Relaxed structures from a DFT study of these cases:
- a single Rh adatom on bare MgO(100)
- a 2-atom Rh cluster on bare MgO(100)
- a 3-atom Rh cluster on bare MgO(100)
- a 4-atom Rh cluster on bare MgO(100)
- a 5-atom Rh cluster on bare MgO(100)
- a 6-atom Rh cluster on bare MgO(100)

They can include metastable forms and reference structures, such as a clean host or a free molecule. Learned potentials proposed many of the starting structures, and made any amorphous part.

A slab (Mg48O48Rh4, net moment 2 μB), relaxed in r2SCAN+rVV10 with the first 32 atoms held:
100
Lattice="11.8655 0 0 0 11.8655 0 0 0 22.7" pbc="T T F"
O 1.465 1.476 2
O 4.431 1.476 2
O 7.398 1.476 2
O 10.364 1.476 2
Mg 2.948 2.96 2.04
Mg 5.915 2.96 2.04
Mg 8.881 2.96 2.04
Mg 11.847 2.96 2.04
O 1.465 4.443 2
O 4.431 4.443 2
O 7.398 4.443 2
O 10.364 4.443 2
Mg 2.948 5.926 2.04
Mg 5.915 5.926 2.04
Mg 8.881 5.926 2.04
Mg 11.847 5.926 2.04
O 1.465 7.409 2
O 4.431 7.409 2
O 7.398 7.409 2
O 10.364 7.409 2
Mg 2.948 8.892 2.04
Mg 5.915 8.892 2.04
Mg 8.881 8.892 2.04
Mg 11.847 8.892 2.04
O 1.465 10.376 2
O 4.431 10.376 2
O 7.398 10.376 2
O 10.364 10.376 2
Mg 2.948 11.859 2.04
Mg 5.915 11.859 2.04
Mg 8.881 11.859 2.04
Mg 11.847 11.859 2.04
O 2.936 0.006 4.103
Mg 1.457 1.484 4.11
Mg 4.432 1.478 4.122
Mg 7.396 1.474 4.127
Mg 10.363 1.477 4.119
O 2.947 2.966 4.118
O 5.915 2.959 4.119
O 8.882 2.955 4.117
O 11.845 2.962 4.114
Mg 1.464 4.444 4.119
Mg 4.432 4.442 4.123
Mg 7.402 4.436 4.117
Mg 10.367 4.44 4.116
O 2.955 5.932 4.129
O 5.909 5.928 4.12
O 8.889 5.918 4.107
O 11.852 5.925 4.117
Mg 1.468 7.411 4.127
Mg 4.427 7.409 4.116
Mg 7.409 7.398 4.112
Mg 10.371 7.405 4.116
O 2.955 8.885 4.134
O 5.913 8.894 4.142
O 8.879 8.898 4.12
O 11.848 8.892 4.119
Mg 1.463 10.375 4.122
Mg 4.421 10.386 4.105
Mg 7.399 10.38 4.116
Mg 10.364 10.375 4.123
O 5.922 11.852 4.134
O 8.875 11.852 4.13
O 11.841 11.86 4.118
O 4.369 10.438 6.138
Mg 2.904 0.038 6.176
Mg 8.904 0.012 6.216
O 1.452 1.489 6.223
O 4.42 1.495 6.232
O 7.403 1.478 6.235
O 10.366 1.479 6.236
Mg 2.946 2.966 6.203
Mg 5.915 2.96 6.207
Mg 8.883 2.959 6.202
Mg 11.845 2.962 6.199
O 1.462 4.441 6.236
O 4.435 4.444 6.241
O 7.405 4.432 6.231
O 10.367 4.44 6.232
Mg 2.93 5.903 6.216
Mg 5.949 5.896 6.204
Mg 8.892 5.915 6.192
Mg 11.848 5.924 6.202
O 1.464 7.404 6.235
O 7.43 7.377 6.175
O 10.375 7.402 6.231
Mg 5.958 8.85 6.208
Mg 8.911 8.858 6.204
Mg 11.847 8.892 6.207
O 1.446 10.387 6.232
O 10.363 10.372 6.241
Mg 11.841 11.861 6.203
Mg 5.905 0.031 6.265
O 4.433 7.364 6.303
Mg 2.91 8.902 6.265
O 7.443 10.374 6.303
Rh 4.36 10.447 8.314
Rh 4.773 8.067 8.438
Rh 6.74 10.034 8.438
Rh 5.385 9.421 10.338

A slab (Mg48O48Rh4, net moment 6 μB), relaxed in r2SCAN+rVV10 with the first 32 atoms held:
100
Lattice="11.8655 0 0 0 11.8655 0 0 0 22.7" pbc="T T F"
O 1.465 1.476 2
O 4.431 1.476 2
O 7.398 1.476 2
O 10.364 1.476 2
Mg 2.948 2.96 2.04
Mg 5.915 2.96 2.04
Mg 8.881 2.96 2.04
Mg 11.847 2.96 2.04
O 1.465 4.443 2
O 4.431 4.443 2
O 7.398 4.443 2
O 10.364 4.443 2
Mg 2.948 5.926 2.04
Mg 5.915 5.926 2.04
Mg 8.881 5.926 2.04
Mg 11.847 5.926 2.04
O 1.465 7.409 2
O 4.431 7.409 2
O 7.398 7.409 2
O 10.364 7.409 2
Mg 2.948 8.892 2.04
Mg 5.915 8.892 2.04
Mg 8.881 8.892 2.04
Mg 11.847 8.892 2.04
O 1.465 10.376 2
O 4.431 10.376 2
O 7.398 10.376 2
O 10.364 10.376 2
Mg 2.948 11.859 2.04
Mg 5.915 11.859 2.04
Mg 8.881 11.859 2.04
Mg 11.847 11.859 2.04
Mg 1.465 1.478 4.12
Mg 4.432 1.478 4.12
Mg 7.401 1.479 4.113
Mg 10.361 1.479 4.113
O 2.948 2.96 4.117
O 5.916 2.96 4.114
O 8.881 2.96 4.113
O 11.845 2.96 4.114
Mg 1.465 4.441 4.12
Mg 4.432 4.441 4.12
Mg 7.401 4.44 4.113
Mg 10.361 4.44 4.113
O 2.948 5.93 4.13
O 5.917 5.924 4.115
O 8.881 5.924 4.115
O 11.845 5.924 4.116
Mg 1.459 7.403 4.111
Mg 4.437 7.403 4.111
Mg 7.399 7.409 4.12
Mg 10.363 7.409 4.12
O 2.948 8.892 4.148
O 5.91 8.892 4.13
O 8.881 8.892 4.117
O 11.852 8.892 4.13
Mg 1.459 10.381 4.111
Mg 4.437 10.381 4.11
Mg 7.399 10.376 4.12
Mg 10.363 10.376 4.12
O 2.948 11.854 4.13
O 5.917 11.861 4.115
O 8.881 11.861 4.115
O 11.845 11.861 4.116
Mg 2.948 0.046 6.247
Mg 5.945 0.024 6.198
Mg 11.817 0.024 6.198
O 1.458 1.487 6.229
O 4.438 1.487 6.229
O 7.403 1.482 6.228
O 10.358 1.482 6.228
Mg 2.948 2.959 6.204
Mg 5.916 2.96 6.199
Mg 8.881 2.96 6.196
Mg 11.846 2.959 6.199
O 1.458 4.432 6.229
O 4.438 4.432 6.229
O 7.403 4.437 6.228
O 10.358 4.437 6.228
Mg 2.948 5.873 6.247
Mg 5.945 5.895 6.198
Mg 8.881 5.924 6.2
Mg 11.817 5.895 6.198
O 1.425 7.369 6.203
O 4.471 7.37 6.202
O 7.408 7.402 6.229
O 10.353 7.402 6.229
Mg 2.95 8.891 6.231
Mg 5.967 8.893 6.247
Mg 8.881 8.892 6.204
Mg 11.794 8.893 6.247
O 1.425 10.416 6.203
O 4.471 10.416 6.203
O 7.409 10.383 6.229
O 10.354 10.383 6.229
Mg 8.881 11.86 6.2
Rh 1.696 7.629 8.364
Rh 4.209 7.632 8.368
Rh 1.693 10.143 8.36
Rh 4.207 10.145 8.363

A slab (Mg48O48Rh4, net moment 6 μB), relaxed in r2SCAN+rVV10 with the first 32 atoms held:
100
Lattice="11.8655 0 0 0 11.8655 0 0 0 22.7" pbc="T T F"
O 1.465 1.476 2
O 4.431 1.476 2
O 7.398 1.476 2
O 10.364 1.476 2
Mg 2.948 2.96 2.04
Mg 5.915 2.96 2.04
Mg 8.881 2.96 2.04
Mg 11.847 2.96 2.04
O 1.465 4.443 2
O 4.431 4.443 2
O 7.398 4.443 2
O 10.364 4.443 2
Mg 2.948 5.926 2.04
Mg 5.915 5.926 2.04
Mg 8.881 5.926 2.04
Mg 11.847 5.926 2.04
O 1.465 7.409 2
O 4.431 7.409 2
O 7.398 7.409 2
O 10.364 7.409 2
Mg 2.948 8.892 2.04
Mg 5.915 8.892 2.04
Mg 8.881 8.892 2.04
Mg 11.847 8.892 2.04
O 1.465 10.376 2
O 4.431 10.376 2
O 7.398 10.376 2
O 10.364 10.376 2
Mg 2.948 11.859 2.04
Mg 5.915 11.859 2.04
Mg 8.881 11.859 2.04
Mg 11.847 11.859 2.04
O 8.873 0.001 4.111
Mg 1.463 1.475 4.129
Mg 4.43 1.478 4.118
Mg 7.388 1.486 4.109
Mg 10.365 1.48 4.123
O 2.949 2.955 4.118
O 5.911 2.963 4.114
O 8.878 2.965 4.116
O 11.848 2.958 4.119
Mg 1.468 4.438 4.118
Mg 4.433 4.441 4.116
Mg 7.396 4.444 4.118
Mg 10.365 4.443 4.124
O 2.957 5.917 4.107
O 5.919 5.925 4.117
O 8.885 5.93 4.128
O 11.842 5.928 4.122
Mg 1.477 7.396 4.112
Mg 4.438 7.405 4.116
Mg 7.401 7.411 4.13
Mg 10.357 7.404 4.118
O 2.945 8.9 4.123
O 5.915 8.891 4.118
O 8.891 8.888 4.142
O 11.844 8.898 4.146
Mg 1.468 10.381 4.115
Mg 4.433 10.375 4.123
Mg 7.396 10.373 4.123
Mg 10.355 10.384 4.115
O 11.853 11.848 4.144
O 2.942 11.853 4.131
O 5.909 11.861 4.116
Mg 2.979 0.017 6.22
Mg 8.818 0.054 6.178
O 1.471 1.481 6.238
O 4.433 1.48 6.237
O 7.379 1.495 6.221
O 10.349 1.497 6.225
Mg 2.949 2.962 6.205
Mg 5.91 2.964 6.201
Mg 8.878 2.968 6.205
Mg 11.845 2.965 6.209
O 1.472 4.431 6.232
O 4.433 4.441 6.233
O 7.394 4.441 6.236
O 10.366 4.44 6.236
Mg 0.016 5.89 6.223
Mg 2.959 5.915 6.195
Mg 5.914 5.925 6.205
Mg 8.859 5.896 6.218
O 1.5 7.378 6.169
O 4.445 7.401 6.231
O 7.393 7.403 6.237
Mg 0.03 8.834 6.199
Mg 2.99 8.852 6.215
Mg 5.913 8.893 6.208
O 4.434 10.373 6.232
O 7.378 10.39 6.226
O 10.314 10.427 6.187
Mg 5.907 11.862 6.204
Mg 11.839 0.054 6.283
O 10.359 7.354 6.283
Mg 8.827 8.899 6.29
O 1.514 10.38 6.31
Rh 10.225 10.555 8.305
Rh 10.694 7.995 8.368
Rh 0.915 10.001 8.383
Rh 11.362 9.433 10.191

A slab (Mg48O48Rh4, net moment 2 μB), relaxed in r2SCAN+rVV10 with the first 32 atoms held:
100
Lattice="11.8655 0 0 0 11.8655 0 0 0 22.7" pbc="T T F"
O 1.465 1.476 2
O 4.431 1.476 2
O 7.398 1.476 2
O 10.364 1.476 2
Mg 2.948 2.96 2.04
Mg 5.915 2.96 2.04
Mg 8.881 2.96 2.04
Mg 11.847 2.96 2.04
O 1.465 4.443 2
O 4.431 4.443 2
O 7.398 4.443 2
O 10.364 4.443 2
Mg 2.948 5.926 2.04
Mg 5.915 5.926 2.04
Mg 8.881 5.926 2.04
Mg 11.847 5.926 2.04
O 1.465 7.409 2
O 4.431 7.409 2
O 7.398 7.409 2
O 10.364 7.409 2
Mg 2.948 8.892 2.04
Mg 5.915 8.892 2.04
Mg 8.881 8.892 2.04
Mg 11.847 8.892 2.04
O 1.465 10.376 2
O 4.431 10.376 2
O 7.398 10.376 2
O 10.364 10.376 2
Mg 2.948 11.859 2.04
Mg 5.915 11.859 2.04
Mg 8.881 11.859 2.04
Mg 11.847 11.859 2.04
Mg 1.456 1.467 4.113
Mg 4.437 1.475 4.117
Mg 7.396 1.477 4.128
Mg 10.358 1.472 4.117
O 2.95 2.962 4.143
O 5.909 2.951 4.135
O 8.881 2.959 4.12
O 11.85 2.966 4.122
Mg 1.464 4.448 4.117
Mg 7.399 4.442 4.123
Mg 10.363 4.443 4.125
Mg 4.441 4.452 4.107
O 2.94 5.92 4.136
O 5.926 5.938 4.104
O 8.886 5.927 4.119
O 11.852 5.92 4.13
Mg 1.466 7.407 4.128
Mg 4.43 7.41 4.123
Mg 7.405 7.416 4.112
Mg 10.365 7.41 4.12
O 2.948 8.892 4.12
O 5.915 8.898 4.119
O 8.883 8.894 4.116
O 11.846 8.888 4.118
Mg 1.461 10.37 4.117
Mg 4.431 10.375 4.124
Mg 7.398 10.376 4.12
Mg 10.362 10.373 4.117
O 2.955 11.861 4.122
O 5.909 11.863 4.13
O 8.877 11.858 4.118
O 11.839 11.851 4.108
O 4.493 4.504 6.14
O 1.435 1.446 6.176
O 7.401 1.47 6.238
O 10.354 1.469 6.233
Mg 2.907 2.918 6.213
Mg 11.816 2.925 6.206
Mg 8.882 2.959 6.21
O 10.364 4.439 6.243
O 7.415 4.452 6.234
Mg 8.886 5.928 6.207
Mg 11.823 5.947 6.221
Mg 5.957 5.968 6.18
O 1.459 7.413 6.238
O 4.441 7.426 6.234
O 7.41 7.421 6.226
O 10.362 7.412 6.239
Mg 2.947 8.893 6.21
Mg 5.916 8.897 6.206
Mg 8.883 8.895 6.202
Mg 11.845 8.893 6.205
O 1.458 10.366 6.233
O 4.428 10.375 6.243
O 7.4 10.373 6.239
O 10.362 10.373 6.234
Mg 2.914 11.828 6.206
Mg 5.935 11.835 6.221
Mg 11.837 11.848 6.195
Mg 8.882 11.857 6.205
O 4.434 1.43 6.306
Mg 5.956 2.966 6.268
O 1.418 4.445 6.306
Mg 2.954 5.967 6.268
Rh 4.499 4.511 8.314
Rh 4.083 2.131 8.441
Rh 2.118 4.096 8.44
Rh 3.481 3.494 10.34

A slab (Mg48O48Rh4, net moment 6 μB), relaxed in PBEsol with the first 32 atoms held:
100
Lattice="11.8655 0 0 0 11.8655 0 0 0 22.7" pbc="T T F"
O 1.465 1.476 2
O 4.431 1.476 2
O 7.398 1.476 2
O 10.364 1.476 2
Mg 2.948 2.96 2.04
Mg 5.915 2.96 2.04
Mg 8.881 2.96 2.04
Mg 11.847 2.96 2.04
O 1.465 4.443 2
O 4.431 4.443 2
O 7.398 4.443 2
O 10.364 4.443 2
Mg 2.948 5.926 2.04
Mg 5.915 5.926 2.04
Mg 8.881 5.926 2.04
Mg 11.847 5.926 2.04
O 1.465 7.409 2
O 4.431 7.409 2
O 7.398 7.409 2
O 10.364 7.409 2
Mg 2.948 8.892 2.04
Mg 5.915 8.892 2.04
Mg 8.881 8.892 2.04
Mg 11.847 8.892 2.04
O 1.465 10.376 2
O 4.431 10.376 2
O 7.398 10.376 2
O 10.364 10.376 2
Mg 2.948 11.859 2.04
Mg 5.915 11.859 2.04
Mg 8.881 11.859 2.04
Mg 11.847 11.859 2.04
Mg 1.464 1.478 4.137
Mg 4.432 1.478 4.137
Mg 7.401 1.479 4.129
Mg 10.361 1.48 4.129
O 2.948 2.96 4.132
O 5.917 2.959 4.13
O 8.881 2.96 4.128
O 11.845 2.96 4.13
Mg 1.464 4.441 4.138
Mg 4.432 4.441 4.137
Mg 7.401 4.44 4.13
Mg 10.361 4.44 4.13
O 2.948 5.933 4.147
O 5.917 5.923 4.132
O 8.881 5.924 4.13
O 11.845 5.924 4.132
Mg 1.456 7.401 4.125
Mg 4.439 7.401 4.125
Mg 7.399 7.408 4.138
Mg 10.362 7.408 4.138
O 5.908 8.892 4.147
O 8.881 8.892 4.132
O 11.854 8.893 4.147
Mg 1.457 10.384 4.125
Mg 4.44 10.383 4.125
Mg 7.4 10.377 4.138
Mg 10.363 10.377 4.138
O 2.948 11.852 4.148
O 5.917 11.861 4.132
O 8.881 11.861 4.13
O 11.845 11.861 4.132
O 2.948 8.892 4.168
Mg 5.949 0.027 6.236
Mg 11.814 0.028 6.236
Mg 2.948 2.96 6.234
Mg 5.918 2.959 6.23
Mg 8.881 2.96 6.227
Mg 11.844 2.96 6.23
Mg 5.948 5.892 6.236
Mg 8.88 5.922 6.23
Mg 11.813 5.893 6.236
O 1.411 7.368 6.248
O 4.472 7.355 6.248
Mg 2.949 8.891 6.245
Mg 8.881 8.892 6.234
O 1.423 10.43 6.249
O 4.486 10.417 6.248
Mg 8.881 11.862 6.23
Mg 2.945 0.053 6.282
O 1.456 1.491 6.261
O 4.439 1.488 6.261
O 7.405 1.484 6.262
O 10.357 1.484 6.262
O 1.457 4.431 6.261
O 4.44 4.428 6.261
O 7.405 4.436 6.262
O 10.357 4.436 6.262
Mg 2.951 5.867 6.282
O 7.409 7.401 6.261
O 10.35 7.401 6.262
Mg 5.974 8.895 6.282
Mg 11.788 8.889 6.282
O 7.412 10.384 6.261
O 10.353 10.383 6.262
Rh 1.825 7.604 8.408
Rh 4.237 7.767 8.409
Rh 1.661 10.017 8.406
Rh 4.075 10.18 8.406

A slab (Mg48O48Rh4, net moment 6 μB), relaxed in rev-vdW-DF2 with the first 32 atoms held:
100
Lattice="11.8655 0 0 0 11.8655 0 0 0 22.7" pbc="T T F"
O 1.465 1.476 2
O 4.431 1.476 2
O 7.398 1.476 2
O 10.364 1.476 2
Mg 2.948 2.96 2.04
Mg 5.915 2.96 2.04
Mg 8.881 2.96 2.04
Mg 11.847 2.96 2.04
O 1.465 4.443 2
O 4.431 4.443 2
O 7.398 4.443 2
O 10.364 4.443 2
Mg 2.948 5.926 2.04
Mg 5.915 5.926 2.04
Mg 8.881 5.926 2.04
Mg 11.847 5.926 2.04
O 1.465 7.409 2
O 4.431 7.409 2
O 7.398 7.409 2
O 10.364 7.409 2
Mg 2.948 8.892 2.04
Mg 5.915 8.892 2.04
Mg 8.881 8.892 2.04
Mg 11.847 8.892 2.04
O 1.465 10.376 2
O 4.431 10.376 2
O 7.398 10.376 2
O 10.364 10.376 2
Mg 2.948 11.859 2.04
Mg 5.915 11.859 2.04
Mg 8.881 11.859 2.04
Mg 11.847 11.859 2.04
Mg 7.4 1.479 4.146
Mg 10.361 1.479 4.146
O 2.948 2.96 4.149
O 5.917 2.96 4.147
O 8.881 2.96 4.146
O 11.845 2.959 4.147
Mg 7.4 4.441 4.147
Mg 10.362 4.44 4.147
O 5.916 5.925 4.149
O 8.881 5.924 4.148
O 11.846 5.925 4.149
Mg 1.459 7.403 4.143
Mg 4.438 7.403 4.143
O 8.881 8.892 4.149
Mg 1.458 10.382 4.143
Mg 4.438 10.382 4.143
O 5.916 11.86 4.149
O 8.881 11.861 4.148
O 11.846 11.86 4.15
Mg 1.464 1.478 4.153
Mg 4.432 1.478 4.153
Mg 1.464 4.441 4.154
Mg 4.432 4.441 4.153
O 2.948 5.933 4.164
Mg 7.399 7.408 4.154
Mg 10.362 7.408 4.154
O 2.948 8.892 4.188
O 5.908 8.892 4.163
O 11.854 8.893 4.163
Mg 7.4 10.377 4.154
Mg 10.363 10.376 4.153
O 2.948 11.852 4.164
Mg 2.946 0.045 6.309
Mg 5.943 0.022 6.271
Mg 11.819 0.022 6.271
O 1.458 1.487 6.292
O 4.437 1.486 6.291
O 7.403 1.483 6.294
O 10.358 1.482 6.294
Mg 2.948 2.96 6.272
Mg 5.917 2.96 6.268
Mg 8.881 2.96 6.266
Mg 11.845 2.959 6.269
O 1.459 4.433 6.291
O 4.438 4.433 6.292
O 7.404 4.438 6.294
O 10.359 4.437 6.294
Mg 2.95 5.875 6.309
Mg 5.943 5.897 6.272
Mg 8.881 5.923 6.269
Mg 11.819 5.897 6.272
O 1.423 7.373 6.285
O 4.467 7.367 6.285
O 7.407 7.403 6.291
O 10.354 7.402 6.292
Mg 2.948 8.892 6.295
Mg 5.965 8.895 6.309
Mg 8.881 8.893 6.272
Mg 11.796 8.89 6.309
O 1.429 10.418 6.285
O 4.474 10.411 6.285
O 7.408 10.382 6.292
O 10.355 10.382 6.291
Mg 8.881 11.862 6.268
Rh 1.789 7.616 8.527
Rh 4.226 7.736 8.527
Rh 1.669 10.053 8.524
Rh 4.106 10.173 8.525

A slab (Mg48O48Rh4, net moment 4 μB), relaxed in PBEsol with the first 32 atoms held:
100
Lattice="11.8655 0 0 0 11.8655 0 0 0 22.7" pbc="T T F"
O 1.465 1.476 2
O 4.431 1.476 2
O 7.398 1.476 2
O 10.364 1.476 2
Mg 2.948 2.96 2.04
Mg 5.915 2.96 2.04
Mg 8.881 2.96 2.04
Mg 11.847 2.96 2.04
O 1.465 4.443 2
O 4.431 4.443 2
O 7.398 4.443 2
O 10.364 4.443 2
Mg 2.948 5.926 2.04
Mg 5.915 5.926 2.04
Mg 8.881 5.926 2.04
Mg 11.847 5.926 2.04
O 1.465 7.409 2
O 4.431 7.409 2
O 7.398 7.409 2
O 10.364 7.409 2
Mg 2.948 8.892 2.04
Mg 5.915 8.892 2.04
Mg 8.881 8.892 2.04
Mg 11.847 8.892 2.04
O 1.465 10.376 2
O 4.431 10.376 2
O 7.398 10.376 2
O 10.364 10.376 2
Mg 2.948 11.859 2.04
Mg 5.915 11.859 2.04
Mg 8.881 11.859 2.04
Mg 11.847 11.859 2.04
O 8.873 0.002 4.124
Mg 1.464 1.474 4.143
Mg 4.431 1.478 4.132
Mg 7.39 1.483 4.126
Mg 10.365 1.477 4.139
O 2.949 2.956 4.13
O 5.913 2.962 4.128
O 8.88 2.964 4.132
O 11.847 2.959 4.133
Mg 1.468 4.437 4.131
Mg 4.434 4.441 4.13
Mg 7.397 4.444 4.134
Mg 10.364 4.442 4.139
O 2.956 5.917 4.119
O 5.919 5.925 4.131
O 8.888 5.932 4.146
O 11.838 5.93 4.136
Mg 1.479 7.398 4.125
Mg 4.436 7.406 4.132
Mg 7.4 7.412 4.146
Mg 10.355 7.407 4.128
O 2.944 8.899 4.139
O 5.914 8.891 4.132
Mg 1.471 10.382 4.124
Mg 4.431 10.374 4.141
Mg 7.397 10.373 4.14
Mg 10.353 10.386 4.122
O 2.943 11.853 4.144
O 5.909 11.861 4.13
O 8.892 8.885 4.156
O 11.843 8.896 4.155
O 11.854 11.85 4.154
Mg 8.825 0.04 6.217
Mg 2.951 2.962 6.229
Mg 5.911 2.963 6.226
Mg 8.877 2.966 6.231
Mg 11.848 2.964 6.234
Mg 0.016 5.892 6.237
Mg 2.96 5.914 6.219
Mg 5.913 5.924 6.23
O 1.494 7.374 6.196
Mg 0.03 8.844 6.211
Mg 5.91 8.893 6.235
O 10.314 10.433 6.186
Mg 5.907 11.86 6.23
Mg 2.981 0.018 6.25
Mg 11.843 0.05 6.309
O 1.473 1.484 6.263
O 4.435 1.482 6.266
O 7.382 1.492 6.255
O 10.351 1.496 6.266
O 1.473 4.432 6.261
O 4.433 4.44 6.262
O 7.394 4.44 6.269
O 10.367 4.441 6.27
Mg 8.857 5.899 6.251
O 4.443 7.399 6.261
O 7.391 7.401 6.269
Mg 2.986 8.854 6.261
Mg 8.828 8.899 6.328
O 1.517 10.383 6.324
O 4.431 10.374 6.272
O 7.373 10.387 6.252
O 10.36 7.354 6.351
Rh 10.296 10.468 8.297
Rh 10.759 8.089 8.41
Rh 0.978 10.018 8.396
Rh 11.441 9.552 10.223

A slab (Mg48O48Rh4, net moment 2 μB), relaxed in rev-vdW-DF2 with the first 32 atoms held:
100
Lattice="11.8655 0 0 0 11.8655 0 0 0 22.7" pbc="T T F"
O 1.465 1.476 2
O 4.431 1.476 2
O 7.398 1.476 2
O 10.364 1.476 2
Mg 2.948 2.96 2.04
Mg 5.915 2.96 2.04
Mg 8.881 2.96 2.04
Mg 11.847 2.96 2.04
O 1.465 4.443 2
O 4.431 4.443 2
O 7.398 4.443 2
O 10.364 4.443 2
Mg 2.948 5.926 2.04
Mg 5.915 5.926 2.04
Mg 8.881 5.926 2.04
Mg 11.847 5.926 2.04
O 1.465 7.409 2
O 4.431 7.409 2
O 7.398 7.409 2
O 10.364 7.409 2
Mg 2.948 8.892 2.04
Mg 5.915 8.892 2.04
Mg 8.881 8.892 2.04
Mg 11.847 8.892 2.04
O 1.465 10.376 2
O 4.431 10.376 2
O 7.398 10.376 2
O 10.364 10.376 2
Mg 2.948 11.859 2.04
Mg 5.915 11.859 2.04
Mg 8.881 11.859 2.04
Mg 11.847 11.859 2.04
O 8.871 0.003 4.136
Mg 4.431 1.477 4.15
Mg 7.391 1.483 4.141
O 2.949 2.956 4.149
O 5.913 2.961 4.146
O 8.88 2.964 4.149
Mg 1.468 4.438 4.148
Mg 4.434 4.441 4.147
O 2.955 5.919 4.138
O 5.918 5.925 4.149
Mg 1.474 7.4 4.145
Mg 4.436 7.406 4.148
Mg 10.359 7.408 4.144
Mg 1.466 10.381 4.144
Mg 10.355 10.385 4.138
O 5.91 11.859 4.149
Mg 1.464 1.474 4.159
Mg 10.366 1.477 4.154
O 11.848 2.96 4.151
Mg 7.397 4.444 4.15
Mg 10.364 4.442 4.155
O 8.887 5.931 4.161
O 11.84 5.929 4.153
Mg 7.4 7.411 4.159
O 2.945 8.899 4.153
O 5.915 8.892 4.15
O 8.888 8.885 4.166
O 11.844 8.895 4.174
Mg 4.432 10.375 4.155
Mg 7.397 10.373 4.154
O 2.943 11.852 4.162
O 11.855 11.852 4.166
Mg 8.839 0.035 6.243
O 1.492 7.382 6.231
O 10.312 10.428 6.203
Mg 2.972 0.012 6.283
Mg 11.844 0.031 6.335
O 1.471 1.48 6.297
O 4.434 1.479 6.299
O 7.386 1.488 6.285
O 10.355 1.492 6.294
Mg 2.95 2.961 6.267
Mg 5.912 2.962 6.264
Mg 8.879 2.964 6.268
Mg 11.848 2.961 6.271
O 1.472 4.434 6.293
O 4.433 4.441 6.293
O 7.395 4.44 6.298
O 10.367 4.443 6.302
Mg 0.014 5.899 6.272
Mg 2.958 5.916 6.256
Mg 5.913 5.924 6.267
Mg 8.861 5.902 6.282
O 4.44 7.402 6.293
O 7.394 7.403 6.297
Mg 0.017 8.857 6.268
Mg 2.974 8.861 6.273
Mg 5.913 8.892 6.271
Mg 8.843 8.896 6.336
O 4.432 10.372 6.299
O 7.382 10.384 6.294
Mg 5.91 11.861 6.267
O 10.361 7.364 6.368
O 1.509 10.379 6.37
Rh 10.29 10.441 8.396
Rh 10.72 8.042 8.537
Rh 0.821 10.007 8.539
Rh 11.301 9.415 10.431

A slab (Mg48O48Rh5, net moment 7 μB), relaxed in r2SCAN+rVV10 with the first 32 atoms held:
101
Lattice="11.8655 0 0 0 11.8655 0 0 0 22.7" pbc="T T F"
O 1.465 1.476 2
O 4.431 1.476 2
O 7.398 1.476 2
O 10.364 1.476 2
Mg 2.948 2.96 2.04
Mg 5.915 2.96 2.04
Mg 8.881 2.96 2.04
Mg 11.847 2.96 2.04
O 1.465 4.443 2
O 4.431 4.443 2
O 7.398 4.443 2
O 10.364 4.443 2
Mg 2.948 5.926 2.04
Mg 5.915 5.926 2.04
Mg 8.881 5.926 2.04
Mg 11.847 5.926 2.04
O 1.465 7.409 2
O 4.431 7.409 2
O 7.398 7.409 2
O 10.364 7.409 2
Mg 2.948 8.892 2.04
Mg 5.915 8.892 2.04
Mg 8.881 8.892 2.04
Mg 11.847 8.892 2.04
O 1.465 10.376 2
O 4.431 10.376 2
O 7.398 10.376 2
O 10.364 10.376 2
Mg 2.948 11.859 2.04
Mg 5.915 11.859 2.04
Mg 8.881 11.859 2.04
Mg 11.847 11.859 2.04
Mg 1.467 1.472 4.119
Mg 4.439 1.472 4.115
Mg 7.397 1.476 4.118
Mg 10.358 1.474 4.12
O 2.947 2.962 4.123
O 5.912 2.956 4.115
O 8.881 2.955 4.119
O 11.853 2.966 4.131
Mg 1.468 4.436 4.106
Mg 4.439 4.439 4.121
Mg 7.404 4.449 4.13
Mg 10.343 4.44 4.119
O 2.936 5.926 4.141
O 5.908 5.926 4.116
O 8.886 5.926 4.136
Mg 1.468 7.417 4.107
Mg 4.439 7.413 4.121
Mg 7.404 7.404 4.13
Mg 10.343 7.412 4.119
O 2.946 8.89 4.123
O 5.912 8.896 4.115
O 8.88 8.897 4.119
O 11.854 8.886 4.13
Mg 1.467 10.38 4.119
Mg 4.439 10.38 4.114
Mg 7.397 10.376 4.118
Mg 10.358 10.378 4.12
O 2.952 11.859 4.116
O 5.915 11.859 4.115
O 8.879 11.859 4.116
O 11.848 11.859 4.118
O 11.856 5.926 4.15
O 1.474 1.466 6.229
O 4.439 1.468 6.233
O 7.394 1.47 6.233
O 10.358 1.462 6.229
Mg 2.99 2.916 6.207
Mg 8.853 2.939 6.223
Mg 11.837 2.888 6.227
Mg 5.921 2.957 6.205
O 1.512 4.398 6.25
O 4.438 4.434 6.233
O 7.375 4.426 6.217
O 10.352 4.398 6.207
Mg 3.025 5.926 6.236
Mg 5.922 5.926 6.208
Mg 11.788 5.926 6.203
O 4.437 7.418 6.234
O 7.375 7.426 6.217
O 1.511 7.453 6.25
O 10.352 7.454 6.205
Mg 2.99 8.935 6.207
Mg 5.921 8.896 6.205
Mg 8.853 8.913 6.224
Mg 11.836 8.964 6.227
O 1.474 10.386 6.229
O 4.439 10.384 6.233
O 7.394 10.383 6.234
O 10.358 10.39 6.229
Mg 2.953 11.859 6.203
Mg 5.92 11.859 6.204
Mg 8.877 11.859 6.207
Mg 11.846 11.859 6.208
Mg 8.802 5.927 6.378
Rh 1.168 4.692 8.308
Rh 1.168 7.163 8.305
Rh 10.613 4.63 8.483
Rh 10.612 7.229 8.482
Rh 8.786 5.926 9.339
